Relaxed structures: amorphous SiO2/HfO2 with an oxide layer of 75% Pm and 25% Nb

Each slab has the added oxide between SiO2 below and HfO2 above. Learned potentials melted, quenched and relaxed it. DFT then relaxed only its middle, for up to 12 steps.

A slab (Hf24Nb2O110Pm6Si24), relaxed in r2SCAN:
166
Lattice="10.5 0 0 0 10.5 0 0 0 29" pbc="T T F"
O 7.79 6.24 5.063
O 4.939 6.402 5.115
O 10.41 6.859 5.053
O 6.233 4.165 5.288
O 9.533 4.225 5.393
O 2.525 7.428 5.438
O 0.733 9.463 5.424
O 2.498 0.951 5.603
Si 6.339 5.727 5.618
Si 9.263 5.832 5.645
O 10.414 1.648 5.709
O 7.831 2.153 5.685
O 5.089 1.95 5.847
Si 0.988 7.881 5.773
Si 1.001 0.464 6.051
Si 9.294 2.764 6.119
Si 6.422 2.822 6.155
Si 3.802 6.824 6.23
Si 3.625 1.691 6.514
O 2.949 3.075 7.001
O 6.349 5.993 7.225
O 4.55 7.909 7.195
O 3.467 5.588 7.263
O 9.305 6.053 7.27
O 0.857 7.606 7.376
O 1.061 4.887 7.612
O 0.977 0.293 7.657
O 3.947 0.714 7.748
O 9.174 3.035 7.742
O 6.599 3.22 7.742
O 7.126 8.416 7.7
Si 2.572 4.368 7.875
Si 5.906 7.375 7.93
Si 0.24 6.236 8.005
O 9.079 9.995 8.388
O 6.504 0.295 8.493
Si 7.905 3.385 8.72
Si 7.565 9.588 8.719
Si 4.967 0.449 8.979
Si 0.079 10.295 8.966
O 2.845 4.241 9.438
O 5.665 6.914 9.45
O 8.191 4.828 9.45
O 0.442 6.315 9.572
O 0.398 8.928 9.791
O 4.608 9.638 9.892
O 7.583 2.424 9.983
O 0.131 0.967 10.081
O 5.396 3.993 10.126
O 5.019 1.567 10.181
O 7.172 9.219 10.29
Si 0.042 7.541 10.576
Si 6.155 2.652 10.701
Si 3.873 4.217 10.662
O 8.925 7.176 10.678
Si 8.409 5.639 10.851
Si 5.574 6.519 10.992
Si 5.722 9.324 11.071
O 4.139 5.75 11.331
O 6.897 5.74 11.56
Si 10.206 1.052 11.671
O 3.292 3.338 11.826
O 9.424 4.866 11.819
O 5.382 7.904 11.781
O 0.854 7.345 11.902
O 8.71 0.65 11.966
O 0.099 2.544 12.177
O 6.194 2.729 12.287
O 5.734 10.315 12.337
O 0.623 10.474 12.512
Pm 4.196 1.587 12.91
Si 10.148 3.906 12.929
Pm 2.375 6.274 13.001
O 0.982 4.528 13.639
Pm 7.758 9.985 13.553
O 2.275 8.763 13.73
Si 1.388 10.141 13.877
O 8.95 3.678 14.011
Pm 6.298 4.409 14.044
O 8.999 8.158 13.979
O 2.345 0.918 14.215
O 6.052 6.599 14.421
O 4.392 3.155 14.475
O 7.808 1.313 14.979
O 3.24 6.587 15.07
O 0.522 9.659 15.245
Pm 2.286 3.032 15.426
O 0.083 2.243 15.704
Nb 8.755 2.671 15.737
Hf 2.35 8.188 15.67
Hf 5.656 7.841 15.843
Hf 9.409 8.021 15.818
O 7.279 9.024 15.836
O 4.117 9.221 15.892
O 7.389 4.107 15.974
O 0.695 6.982 16.238
O 8.865 6.532 17.233
O 2.516 1.508 17.259
O 5.817 6.543 17.346
Pm 0.423 0.367 17.424
O 1.827 4.199 17.376
O 5.613 1.122 17.54
O 8.763 1.427 17.459
O 2.159 9.194 17.536
O 9.179 9.234 17.502
O 9.25 3.972 17.555
Hf 0.245 5.376 17.747
O 5.678 3.803 17.825
Hf 7.275 5.188 17.824
Hf 3.937 10.494 17.83
O 5.642 9.107 17.889
Hf 7.291 10.49 17.882
Hf 2.207 2.945 19.039
O 0.385 6.888 19.046
O 3.611 6.878 19.003
O 0.432 1.804 19.147
Nb 5.501 2.611 19.154
Hf 9.1 2.704 19.187
Hf 5.426 7.64 19.197
Hf 9.072 8.005 19.17
Hf 2.054 8.09 19.247
O 3.877 1.537 19.309
O 7.357 6.823 19.328
O 7.242 1.616 19.387
O 7.53 4.169 19.58
O 0.383 4.283 19.564
O 0.341 9.378 19.617
O 3.783 9.409 19.595
O 7.608 9.477 19.579
O 3.886 3.975 19.66
O 2.131 2.997 21.245
O 5.629 2.996 21.245
O 9.13 2.996 21.246
O 2.128 8.246 21.246
O 5.631 8.246 21.248
O 9.13 8.247 21.248
O 2.131 0.272 21.441
O 5.633 0.271 21.441
O 9.13 0.27 21.445
O 2.134 5.522 21.438
O 5.63 5.521 21.442
O 9.131 5.52 21.445
Hf 0.382 4.408 21.729
Hf 3.881 4.407 21.73
Hf 7.38 4.408 21.73
Hf 0.381 9.657 21.733
Hf 3.881 9.659 21.73
Hf 7.381 9.657 21.735
Hf 2.132 1.744 22.828
Hf 5.632 1.742 22.828
Hf 9.131 1.743 22.83
Hf 2.133 6.992 22.828
Hf 5.63 6.992 22.831
Hf 9.132 6.992 22.831
O 0.382 3.034 23.199
O 3.881 3.035 23.201
O 7.377 3.034 23.201
O 0.381 8.282 23.203
O 3.877 8.286 23.2
O 7.38 8.285 23.206
O 0.382 0.595 23.255
O 3.882 0.595 23.255
O 7.38 0.595 23.259
O 0.384 5.842 23.254
O 3.882 5.845 23.257
O 7.379 5.846 23.255

A slab (Hf24Nb2O110Pm6Si24), relaxed in r2SCAN:
166
Lattice="10.5 0 0 0 10.5 0 0 0 29" pbc="T T F"
O 7.074 5.351 5.05
O 8.519 3.264 5.121
O 4.987 6.878 5.21
O 9.658 9.838 5.241
O 0.181 1.954 5.389
O 0.359 4.674 5.402
O 10.15 7.222 5.412
O 5.812 2.971 5.488
O 3.707 4.437 5.524
O 2.232 6.563 5.48
O 7.643 7.976 5.49
Si 7.146 3.866 5.718
Si 6.57 6.749 5.7
Si 9.993 3.36 5.812
Si 3.713 6.039 5.872
Si 9.18 8.419 5.917
Si 0.029 0.477 6.041
Si 0.732 6.16 5.981
O 3.584 1.677 6.133
Si 4.358 3.107 6.222
O 1.559 10.446 6.249
Si 2.772 0.63 7.091
O 7.267 3.893 7.343
O 6.54 6.491 7.288
O 9.819 3.483 7.424
O 9.779 0.637 7.485
O 3.912 6.239 7.476
O 9.44 8.628 7.536
O 0.684 6.24 7.611
O 3.672 9.899 7.693
O 4.418 3.445 7.792
O 2.139 1.494 8.319
Si 8.556 4.02 8.298
Si 5.299 6.483 8.3
O 8.817 5.601 8.621
Si 9.726 9.904 8.562
Si 10.364 5.977 8.945
O 5.176 7.987 8.935
Si 4.468 9.448 9.087
Si 4.791 3.761 9.331
O 0.727 10.006 9.282
O 5.425 5.268 9.38
O 5.651 0.008 9.608
Si 1.263 1.002 9.629
O 8.258 3.185 9.58
O 8.649 9.802 9.709
O 0.414 4.672 9.8
O 5.777 2.607 9.895
O 0.056 7.209 9.955
O 10.348 1.724 10.118
O 3.317 9.398 10.208
O 3.521 3.672 10.34
Si 6.123 1.214 10.599
Si 8.98 2.341 10.709
O 2.264 1.39 10.844
O 7.754 1.309 11.11
Si 0.254 4.378 11.376
Si 2.763 2.79 11.465
Si 0.632 7.259 11.473
O 2.235 7.432 11.589
Si 3.14 8.849 11.741
O 9.456 3.474 11.803
Pm 8.534 9.535 11.897
O 1.522 3.657 11.987
O 5.437 0.97 12.051
O 0.161 5.8 12.182
O 10.399 8.437 12.224
O 4.674 8.545 12.172
O 7.192 7.84 12.755
O 2.392 9.761 12.775
O 3.565 2.574 12.861
O 4.679 6.135 13
O 6.166 3.302 13.149
Si 5.576 7.566 13.121
Si 5.123 2.118 13.191
O 9.85 0.376 13.364
Pm 1.002 8.916 14.303
O 0.739 2.717 14.713
Pm 10.197 4.933 14.701
Nb 3.757 6.136 14.673
O 9.908 7.228 14.701
O 4.962 1.717 14.759
O 2.307 4.95 14.8
O 5.522 7.662 14.789
O 8.748 2.715 14.888
O 2.785 7.639 14.89
Nb 9.953 1.276 14.969
Pm 6.701 3.37 15.345
Pm 2.828 2.571 15.367
Pm 7.769 7.712 15.474
O 1.235 0.312 15.654
O 8.216 5.34 15.731
O 8.677 10.346 15.686
O 4.933 5.031 15.792
O 10.324 4.122 17.342
O 3.283 1.376 17.406
O 6.667 1.409 17.433
O 10.109 1.409 17.394
O 3.076 3.978 17.42
O 6.691 9.324 17.373
O 6.814 6.66 17.491
O 10.255 9.345 17.536
O 3.262 9.377 17.465
O 6.699 4.115 17.599
O 3.189 6.507 17.569
O 10.258 6.57 17.579
Hf 8.465 0.014 17.711
Hf 1.472 10.479 17.711
Hf 4.919 5.244 17.842
Hf 8.516 5.282 17.803
Hf 4.985 10.498 17.821
Hf 1.469 5.281 17.956
Hf 3.18 2.639 19.027
Hf 6.731 2.653 19.043
Hf 10.21 2.673 18.971
Hf 6.734 7.946 19.041
Hf 3.237 7.956 19.008
Hf 10.23 7.958 19.044
O 4.893 3.767 19.245
O 8.523 3.785 19.212
O 1.511 9.032 19.247
O 8.448 9.055 19.205
O 1.443 3.814 19.345
O 4.994 9.085 19.27
O 1.452 1.265 19.373
O 8.451 1.282 19.442
O 4.957 1.242 19.451
O 1.485 6.532 19.525
O 5.002 6.546 19.455
O 8.459 6.528 19.486
O 3.215 2.416 21.148
O 6.72 2.412 21.148
O 3.214 7.666 21.15
O 6.719 7.663 21.145
O 10.22 7.664 21.145
O 10.217 2.415 21.151
O 3.218 5.137 21.345
O 6.718 5.135 21.338
O 10.219 5.135 21.347
O 3.217 10.388 21.347
O 6.719 10.384 21.341
O 10.217 10.387 21.342
Hf 1.466 1.002 21.634
Hf 4.969 1 21.63
Hf 8.468 1.002 21.632
Hf 8.469 6.25 21.628
Hf 1.469 6.252 21.634
Hf 4.968 6.251 21.629
Hf 3.218 3.664 22.734
Hf 6.718 3.665 22.731
Hf 10.217 3.664 22.738
Hf 3.217 8.915 22.735
Hf 6.718 8.913 22.731
Hf 10.217 8.913 22.731
O 1.468 2.37 23.109
O 4.967 2.368 23.103
O 8.468 2.369 23.107
O 1.466 7.619 23.108
O 4.97 7.617 23.104
O 8.469 7.619 23.101
O 1.468 4.812 23.161
O 4.969 4.81 23.156
O 8.464 4.812 23.158
O 1.465 10.062 23.159
O 4.969 10.059 23.158
O 8.467 10.061 23.158

A slab (Hf24Nb2O110Pm6Si24), relaxed in r2SCAN:
166
Lattice="10.5 0 0 0 10.5 0 0 0 29" pbc="T T F"
O 1.726 0.815 5.076
O 8.563 4.352 5.13
O 8.873 7.211 5.209
O 9.904 9.843 5.197
O 4.494 1.259 5.275
O 7.326 1.817 5.4
O 9.898 2.016 5.434
O 2.766 3.223 5.457
Si 0.227 0.651 5.739
O 5.592 3.574 5.681
O 6.58 5.995 5.739
Si 2.967 1.622 5.769
Si 8.563 2.838 5.816
Si 8.208 5.837 5.786
Si 5.797 2.002 5.943
O 1.761 5.754 5.962
Si 9.53 8.482 6.025
Si 2.728 4.519 6.411
Si 5.654 4.928 6.547
O 0.451 7.987 6.579
O 4.114 5.325 6.673
Si 1.43 6.865 7.113
O 8.553 8.902 7.238
O 0.432 0.506 7.354
O 2.876 1.287 7.363
O 8.455 3.114 7.429
O 8.64 5.703 7.357
O 5.712 1.647 7.514
O 2.737 7.598 7.743
O 4.433 9.617 7.733
O 2.188 3.916 7.826
O 6.353 4.644 7.993
Si 7.969 4.474 8.204
Si 1.719 0.686 8.338
Si 5.332 0.319 8.395
O 0.811 6.047 8.365
Si 3.364 8.769 8.605
Si 8.082 9.222 8.736
O 6.681 10.021 8.656
Si 1.885 4.981 9.049
O 2.176 9.792 8.994
O 3.349 5.557 9.514
O 9.202 10.187 9.466
O 0.915 1.42 9.562
O 7.862 7.882 9.612
O 4.542 0.758 9.725
O 8.342 4.4 9.755
O 3.964 8.075 9.947
Si 10.066 0.799 10.271
O 1.071 4.397 10.286
O 5.895 6.343 10.541
Si 4.24 6.55 10.458
O 9.08 2.007 10.715
Si 7.078 7.444 10.977
Si 8.538 3.502 11.093
Si 4.124 1.171 11.242
O 4.025 2.735 11.389
O 6.25 8.755 11.49
O 0.081 0.082 11.648
O 2.806 0.278 11.69
Si 0.694 4.755 11.817
O 7.231 3.307 11.994
O 9.666 4.206 12.046
O 3.807 6.217 11.967
O 8.108 7.019 12.133
O 5.342 0.626 12.205
O 0.809 6.297 12.27
Si 1.452 0.031 12.553
O 1.692 3.836 12.679
Pm 5.095 4.163 12.707
Si 5.78 9.645 12.732
O 1.325 9.075 13.282
Pm 9.862 7.554 13.437
O 1.337 1.288 13.599
Pm 2.918 7.321 13.706
O 4.645 8.974 13.682
O 6.984 10.06 13.758
Pm 7.717 1.751 13.872
Si 1.917 2.79 13.876
O 3.475 2.858 14.216
O 6.214 3.114 14.469
O 4.767 5.82 14.481
O 0.979 6.274 14.989
O 0.965 3.361 15.08
O 9.026 7.973 15.69
Pm 5.621 9.853 15.739
O 7.434 0.972 16.014
Pm 4.707 2.97 16.093
O 3.429 7.848 16.113
Nb 0.668 4.876 16.174
Hf 4.829 6.381 16.296
O 9.365 4.84 16.35
O 6.418 7.762 16.455
O 4.061 0.805 16.57
O 3.322 4.877 16.569
Nb 8.192 8.176 17.255
O 6.111 5.312 17.567
O 9.234 9.806 17.726
O 1.181 3.557 17.759
O 1.177 6.268 17.846
O 6.556 2.737 17.912
O 9.14 2.721 17.855
O 1.508 9.802 17.87
O 6.75 9.775 17.877
Hf 8.003 1.038 17.983
Hf 8.042 4.423 18.016
Hf 2.497 8.012 17.954
O 8.523 6.517 18.137
Hf 3.037 0.718 18.314
O 3.681 2.77 18.299
Hf 2.837 4.644 18.537
O 3.924 6.598 18.507
O 3.964 9.317 18.546
Hf 0.115 2.845 19.38
Hf 0.081 9.849 19.409
O 9.489 4.592 19.509
Hf 5.647 6.073 19.497
Hf 5.657 9.791 19.54
O 9.54 1.04 19.584
Hf 5.374 2.734 19.553
Hf 10.434 6.428 19.553
O 9.525 8.175 19.712
O 4.391 0.932 19.783
O 1.576 1.16 19.788
O 6.874 1.01 19.882
O 4.365 4.523 19.908
O 6.915 4.489 19.916
O 1.594 7.949 19.868
O 6.442 7.93 19.912
O 1.485 4.571 20.039
O 0.411 2.769 21.596
O 5.66 2.769 21.602
O 0.409 6.271 21.597
O 5.658 6.272 21.602
O 0.408 9.769 21.597
O 5.657 9.77 21.603
O 2.939 2.77 21.796
O 8.188 2.771 21.799
O 2.937 6.27 21.796
O 8.186 6.273 21.8
O 2.936 9.771 21.797
O 8.185 9.771 21.8
Hf 1.825 1.021 22.08
Hf 7.074 1.021 22.088
Hf 1.826 4.519 22.081
Hf 7.076 4.521 22.086
Hf 1.824 8.02 22.081
Hf 7.072 8.022 22.089
Hf 4.411 2.769 23.186
Hf 9.663 2.77 23.184
Hf 4.409 6.269 23.186
Hf 9.662 6.271 23.184
Hf 4.408 9.77 23.187
Hf 9.661 9.77 23.184
O 0.456 1.021 23.552
O 3.264 1.021 23.609
O 5.705 1.02 23.559
O 8.516 1.021 23.612
O 0.457 4.518 23.552
O 3.265 4.52 23.61
O 5.706 4.52 23.556
O 8.518 4.523 23.611
O 0.456 8.021 23.555
O 3.264 8.02 23.608
O 5.704 8.02 23.561
O 8.517 8.022 23.613

A slab (Hf24Nb2O110Pm6Si24), relaxed in r2SCAN:
166
Lattice="10.5 0 0 0 10.5 0 0 0 29" pbc="T T F"
O 9.453 1.031 5.105
O 2.692 1.472 5.117
O 0.976 9.902 5.097
O 3.265 4.152 5.34
O 9.105 8.671 5.303
O 3.424 9.337 5.29
O 4.354 6.725 5.363
O 8.498 3.562 5.486
Si 9.963 10.041 5.616
O 0.69 3.065 5.735
Si 2.359 10.477 5.712
O 5.934 4.643 5.775
O 8.193 6.123 5.83
Si 9.647 2.476 5.9
Si 2.338 2.895 5.867
Si 4.397 5.188 5.978
Si 4.208 8.184 6.11
Si 7.524 4.675 6.215
Si 8.807 7.499 6.436
O 5.645 8.907 6.388
O 9.979 10.101 7.238
O 2.252 0.192 7.344
O 10.143 7.243 7.3
O 2.799 2.696 7.424
O 9.347 2.107 7.463
O 3.961 5.355 7.546
O 3.351 7.867 7.463
O 7.769 8.031 7.543
O 7.481 0.161 7.59
Si 6.704 9.219 7.573
O 7.533 4.379 7.801
Si 9.003 0.622 8.02
Si 2.952 1.328 8.288
Si 3.072 6.487 8.298
O 1.5 6.109 8.432
O 4.458 0.77 8.552
Si 0.341 7.202 8.732
O 5.915 9.085 8.979
O 1.109 8.557 9.32
Si 7.045 4.137 9.439
O 9.274 0.438 9.567
Si 4.934 10.167 9.627
O 2.192 1.577 9.691
O 6.915 2.485 9.764
O 3.668 6.603 9.792
O 9.777 6.811 9.826
O 5.737 4.721 10.141
O 3.58 9.422 10.066
O 8.449 4.552 10.235
Si 2.104 8.997 10.503
O 5.692 0.395 10.834
Si 8.976 5.913 10.918
Si 9.402 0.747 11.12
Si 1.67 1.322 11.191
Si 6.612 1.71 11.153
O 7.646 6.819 11.227
O 0.128 1.771 11.382
Si 3.658 6.803 11.374
O 1.624 10.202 11.481
O 2.315 7.791 11.569
O 8.066 1.323 11.755
O 5.051 7.512 11.871
O 9.613 9.822 11.877
O 9.954 5.766 12.178
Si 6.642 7.506 12.227
O 2.594 1.875 12.355
O 3.141 5.645 12.36
O 5.926 2.253 12.518
Pm 4.13 3.594 12.543
O 7.166 9.015 12.58
Si 8.677 9.388 13.118
Pm 1.006 6.775 13.406
O 6.782 6.824 13.689
O 9.505 8.218 13.92
Pm 2.28 0.074 14.213
O 5.462 4.674 14.188
O 8.468 0.035 14.254
O 2.439 8.359 14.324
Pm 6.271 0.925 14.66
O 3.422 3.025 14.681
Si 6.745 5.537 14.653
O 4.349 10.298 14.714
O 8.193 4.801 14.832
Pm 4.423 8.099 15.502
O 0.358 5.958 15.586
Hf 4.349 4.129 15.912
O 10.46 2.985 16.012
Pm 9.061 9.089 15.977
O 5.984 2.742 16.071
Nb 9.645 4.572 16.105
O 3.272 6.014 16.098
O 6.238 6.179 16.054
O 6.676 9.527 16.055
O 0.846 9.921 16.062
Hf 1.68 6.398 17.314
O 2.963 3.812 17.514
O 2.73 8.307 17.502
O 8.306 4.703 17.57
O 2.495 0.903 17.734
O 7.824 0.913 17.725
O 0.21 7.924 17.672
O 5.264 0.832 17.809
O 0.406 4.719 17.833
O 5.315 7.94 17.777
O 7.956 7.916 17.791
O 0.056 0.978 17.851
O 5.496 4.438 17.907
Nb 1.187 9.8 17.921
Hf 1.222 2.677 17.996
Hf 6.39 2.501 18.055
Hf 6.495 6.259 18.109
Hf 6.47 9.688 18.088
O 2.508 6.155 19.218
Hf 3.815 0.885 19.286
Hf 9.094 1.02 19.29
Hf 3.902 4.399 19.28
Hf 3.845 7.957 19.258
O 10.25 2.798 19.442
Hf 9.327 4.617 19.391
Hf 9.271 7.895 19.352
O 10.267 9.69 19.365
O 4.942 2.619 19.534
O 4.995 6.22 19.563
O 4.947 9.652 19.582
O 2.387 2.711 19.734
O 7.712 2.724 19.669
O 7.729 6.145 19.731
O 2.388 9.671 19.682
O 7.735 9.726 19.74
O 10.288 6.274 19.795
O 3.535 0.953 21.389
O 8.786 0.952 21.39
O 3.535 4.446 21.387
O 8.784 4.448 21.392
O 8.783 7.95 21.389
O 3.534 7.951 21.384
O 6.257 0.947 21.578
O 1.007 0.955 21.585
O 6.257 4.444 21.583
O 1.005 4.45 21.583
O 6.256 7.946 21.581
O 1.006 7.951 21.585
Hf 2.125 2.703 21.873
Hf 7.375 2.697 21.871
Hf 2.12 6.2 21.868
Hf 7.371 6.196 21.872
Hf 2.122 9.702 21.871
Hf 7.372 9.698 21.871
Hf 4.789 0.946 22.972
Hf 10.038 0.952 22.976
Hf 4.786 4.444 22.972
Hf 10.037 4.449 22.976
Hf 4.784 7.945 22.97
Hf 10.034 7.949 22.975
O 3.494 2.701 23.348
O 8.743 2.7 23.348
O 3.49 6.201 23.34
O 8.739 6.203 23.347
O 3.491 9.697 23.344
O 8.741 9.7 23.347
O 0.686 2.703 23.401
O 5.936 2.693 23.397
O 0.682 6.199 23.397
O 5.931 6.194 23.396
O 0.683 9.702 23.396
O 5.933 9.696 23.394

A slab (Hf24Nb2O110Pm6Si24), relaxed in r2SCAN:
166
Lattice="10.5 0 0 0 10.5 0 0 0 29" pbc="T T F"
O 9.097 1.572 5.015
O 8.231 4.339 5.103
O 7.171 6.848 5.105
O 8.261 9.441 5.16
O 0.413 10.182 5.404
Si 9.341 0.075 5.666
Si 8.939 3.014 5.807
O 5.529 4.785 5.775
Si 7.1 5.345 5.785
Si 7.196 8.347 5.793
O 5.653 8.899 5.81
O 3.192 10.084 5.756
O 5.599 0.946 5.989
O 2.897 3.779 6.228
O 10.487 3.394 6.317
Si 4.717 10.113 6.376
Si 1.708 10.411 6.388
O 1.726 1.472 6.826
O 7.702 2.66 6.83
Si 4.393 4.19 6.833
Si 1.526 3.075 6.891
Si 6.295 1.896 7.127
O 9.164 0.213 7.283
O 7.541 5.536 7.345
O 7.702 8.119 7.322
O 5.116 2.912 7.529
O 1.435 9.415 7.644
O 4.487 10.1 7.985
O 4.138 5.215 8.066
O 6.744 0.899 8.319
Si 7.386 6.855 8.289
O 1.603 3.578 8.425
Si 8.28 0.438 8.604
O 5.848 6.997 8.787
Si 1.491 9.443 9.276
Si 4.746 5.931 9.359
O 8.094 9.568 9.482
O 8.343 6.665 9.566
Si 4.352 10.187 9.562
O 8.811 1.535 9.685
O 0.913 0.384 9.78
O 0.712 8.174 9.842
Si 1.437 4.118 9.947
O 2.997 9.361 9.927
O 4.138 1.19 10.127
O 3.664 6.754 10.138
O 0.819 5.584 10.222
O 5.321 4.769 10.393
O 5.542 9.433 10.375
O 0.47 2.977 10.589
O 2.857 4.015 10.672
Si 7.121 9.492 10.783
Si 0.772 1.447 11.002
Si 0.754 7.025 11.013
Si 8.314 6.812 11.18
Si 8.568 1.483 11.308
Si 4.212 4.302 11.517
O 7.459 0.332 11.636
O 7.348 8.088 11.557
Si 3.709 1.395 11.697
O 9.786 7.126 11.725
O 10.009 1.001 11.946
O 2.092 1.468 11.923
O 8.213 2.91 11.906
O 7.8 5.5 11.93
Pm 3.894 7.815 12.035
O 4.423 2.781 12.201
O 1.767 7.366 12.201
O 4.032 10.477 12.421
O 4.131 5.325 12.747
Si 8.073 4.209 12.872
O 9.467 4.455 13.765
O 6.855 3.98 13.872
O 5.971 0.861 14.016
O 4.897 8.483 14.017
Nb 4.419 10.492 14.393
O 1.711 4.431 14.637
O 3.335 1.579 14.744
Pm 4.037 4.003 14.808
O 2.558 9.551 14.897
Si 0.147 4.465 14.968
O 7.627 8.996 15.114
Pm 1.273 0.822 15.264
O 7.449 6.507 15.513
O 4.435 6.265 15.574
Hf 9.087 7.809 15.578
O 10.333 5.974 15.723
Hf 5.837 7.74 15.688
Pm 7.251 0.633 15.797
O 10.189 3.091 15.817
Pm 2.453 7.491 15.769
O 10.363 9.409 15.826
Pm 7.525 4.331 15.977
O 5.769 2.69 16.123
O 5.291 9.887 16.067
O 3.712 3.871 17.373
O 9.05 7.826 17.538
O 3.62 8.33 17.48
O 1.151 0.937 17.569
O 9.1 0.953 17.561
O 1.097 7.771 17.73
O 6.336 8.152 17.668
O 3.932 1.011 17.829
O 9.024 4.463 17.778
O 6.431 0.884 17.898
O 1.067 4.448 17.871
O 6.335 4.356 17.893
Nb 5.081 2.746 18.008
Hf 10.289 2.733 18.049
Hf 10.316 9.678 17.995
Hf 10.347 6.098 18.173
Hf 4.987 9.741 18.179
Hf 2.587 4.458 19.249
O 3.538 6.164 19.248
Hf 2.493 0.973 19.299
Hf 7.529 7.85 19.294
Hf 2.547 7.868 19.272
O 8.824 9.618 19.348
Hf 7.779 0.92 19.361
Hf 7.623 4.526 19.39
O 8.848 2.668 19.487
O 8.879 6.251 19.523
O 3.651 2.73 19.595
O 1.038 9.729 19.62
O 3.571 9.681 19.642
O 1.054 2.567 19.678
O 6.283 2.659 19.733
O 1.058 6.196 19.787
O 6.416 6.207 19.832
O 6.318 9.641 19.799
O 2.212 0.923 21.419
O 7.464 0.931 21.426
O 2.214 4.427 21.421
O 7.464 4.421 21.426
O 2.214 7.925 21.425
O 7.463 7.925 21.425
O 4.936 0.926 21.615
O 10.185 0.925 21.615
O 4.936 4.424 21.619
O 10.186 4.426 21.617
O 4.937 7.924 21.62
O 10.185 7.926 21.619
Hf 0.8 2.676 21.901
Hf 6.054 2.675 21.912
Hf 0.802 6.176 21.907
Hf 6.051 6.174 21.909
Hf 0.801 9.675 21.905
Hf 6.051 9.677 21.907
Hf 3.464 0.923 23.005
Hf 8.717 0.925 23.01
Hf 3.464 4.423 23.007
Hf 8.717 4.424 23.01
Hf 3.465 7.924 23.008
Hf 8.716 7.925 23.009
O 2.17 2.676 23.375
O 4.612 2.673 23.433
O 7.421 2.678 23.389
O 9.865 2.674 23.43
O 2.17 6.175 23.382
O 4.612 6.173 23.433
O 7.421 6.176 23.382
O 9.863 6.175 23.433
O 2.171 9.679 23.38
O 4.611 9.674 23.431
O 7.421 9.679 23.38
O 9.863 9.675 23.433
